Relaxed structures: P-3m1 MgCl2(0001) on Pn-3m Cu2O(111)

3 cells of MgCl2(0001) on 1 of Cu2O(111), with [01-10] along [10-1]; the film is strained by −4.2% and −4.2% in the plane and +4.0% along its normal. The learned potential PET-MAD placed the film on the substrate, for up to three pairs of terminations. DFT then relaxed up to 6 Å on each side of the interface, with the rest of the substrate held and the rest of the film rigid, and the same atoms of each slab alone.

The interface (24 Cl, 36 Cu, 12 Mg and 18 O atoms), relaxed in r2SCAN+rVV10:
90
Lattice="5.996 0 0 -2.998 5.1927 0 0 0 57.6" pbc="T T F"
O 3 1.224 6.977
Cu 1.522 0.423 7.632
Cu 4.491 0.457 7.647
Cu 2.971 2.905 7.642
Cu 0.072 2.359 7.869
O 2.999 4.689 8.132
O -0.015 3.45 9.419
Cu 3.003 4.962 9.97
Cu -0.007 5.174 9.997
Cu -1.495 2.601 10.085
Cu 1.473 2.615 10.099
O 2.986 1.71 10.606
O 0 0 11.803
Cu 0 1.731 12.415
Cu 2.998 1.731 12.415
Cu -1.499 4.327 12.415
Cu 1.499 4.327 12.415
O 0 3.462 13.027
O 2.998 1.731 14.251
Cu 1.499 0.865 14.863
Cu 4.497 0.865 14.863
Cu 0 3.462 14.863
Cu 2.998 3.462 14.863
O 0 0 15.475
O 0 3.462 16.699
Cu 0 0 17.311
Cu 2.998 0 17.311
Cu -1.499 2.596 17.311
Cu 1.499 2.596 17.311
O 2.998 1.731 17.923
O 0 0 19.147
Cu 0 1.731 19.759
Cu 2.998 1.731 19.759
Cu -1.499 4.327 19.759
Cu 1.499 4.327 19.759
O 0 3.462 20.371
O 2.998 1.731 21.595
Cu 1.499 0.865 22.207
Cu 4.497 0.865 22.207
Cu 0 3.462 22.207
Cu 2.998 3.462 22.207
O 5.993 0.001 22.81
O -0.067 3.453 24.023
Cu 2.949 0.006 24.603
Cu 1.446 2.598 24.61
Cu 4.394 2.577 24.557
Cu -2.963 5.174 24.644
O 2.908 1.719 25.256
O -2.881 5.163 26.487
Cu 0.137 1.755 26.922
Cu -1.385 4.184 26.91
Cu 1.511 4.36 26.892
Cu 3.719 1.717 26.972
O 0.113 3.436 27.563
Cl 4.404 1.633 29.985
Cl -1.577 5.125 30.015
Cl 1.472 3.368 30.08
Mg -0.572 3.377 31.402
Mg 2.428 1.642 31.48
Mg 2.432 5.104 31.461
Cl 0.407 1.649 32.869
Cl 3.453 3.374 32.879
Cl 0.422 5.099 32.871
Cl 4.402 1.632 35.979
Cl 1.404 3.362 35.979
Cl -1.594 5.093 35.979
Mg 2.404 1.633 37.404
Mg -0.594 3.363 37.404
Mg 2.404 5.094 37.404
Cl 0.404 1.632 38.829
Cl 3.402 3.363 38.829
Cl 0.404 5.094 38.829
Cl 4.402 1.632 42.06
Cl 1.404 3.362 42.06
Cl -1.594 5.093 42.06
Mg 2.404 1.633 43.485
Mg -0.594 3.363 43.485
Mg 2.404 5.094 43.485
Cl 0.404 1.632 44.909
Cl 3.402 3.363 44.909
Cl 0.404 5.094 44.909
Cl 4.407 1.635 47.989
Cl 1.409 3.365 47.989
Cl -1.589 5.096 47.989
Mg 2.407 1.636 49.412
Mg -0.591 3.367 49.412
Mg 2.407 5.098 49.412
Cl 0.409 1.634 50.845
Cl 3.407 3.365 50.845
Cl 0.409 5.096 50.845

The strained slab of P-3m1 MgCl2(0001) alone (24 Cl and 12 Mg atoms), relaxed in r2SCAN+rVV10:
36
Lattice="5.996 0 0 -2.998 5.1927 0 0 0 34.56" pbc="T T F"
Cl 4.364 1.612 6.876
Cl 1.364 3.342 6.876
Cl -1.633 5.073 6.875
Mg 2.363 1.614 8.305
Mg -0.634 3.344 8.307
Mg 2.363 5.076 8.306
Cl 0.364 1.613 9.729
Cl 3.364 3.345 9.728
Cl 0.366 5.076 9.728
Cl 4.363 1.615 12.819
Cl 1.365 3.346 12.819
Cl -1.633 5.077 12.819
Mg 2.364 1.616 14.244
Mg -0.634 3.347 14.244
Mg 2.364 5.078 14.244
Cl 0.365 1.616 15.669
Cl 3.363 3.347 15.669
Cl 0.365 5.077 15.669
Cl 4.363 1.615 18.9
Cl 1.365 3.346 18.9
Cl -1.633 5.077 18.9
Mg 2.364 1.616 20.325
Mg -0.634 3.347 20.325
Mg 2.364 5.078 20.325
Cl 0.365 1.616 21.749
Cl 3.363 3.347 21.749
Cl 0.365 5.077 21.749
Cl 4.368 1.618 24.829
Cl 1.37 3.349 24.829
Cl -1.628 5.08 24.829
Mg 2.368 1.62 26.252
Mg -0.63 3.351 26.252
Mg 2.368 5.082 26.252
Cl 0.369 1.618 27.685
Cl 3.367 3.349 27.685
Cl 0.369 5.079 27.685
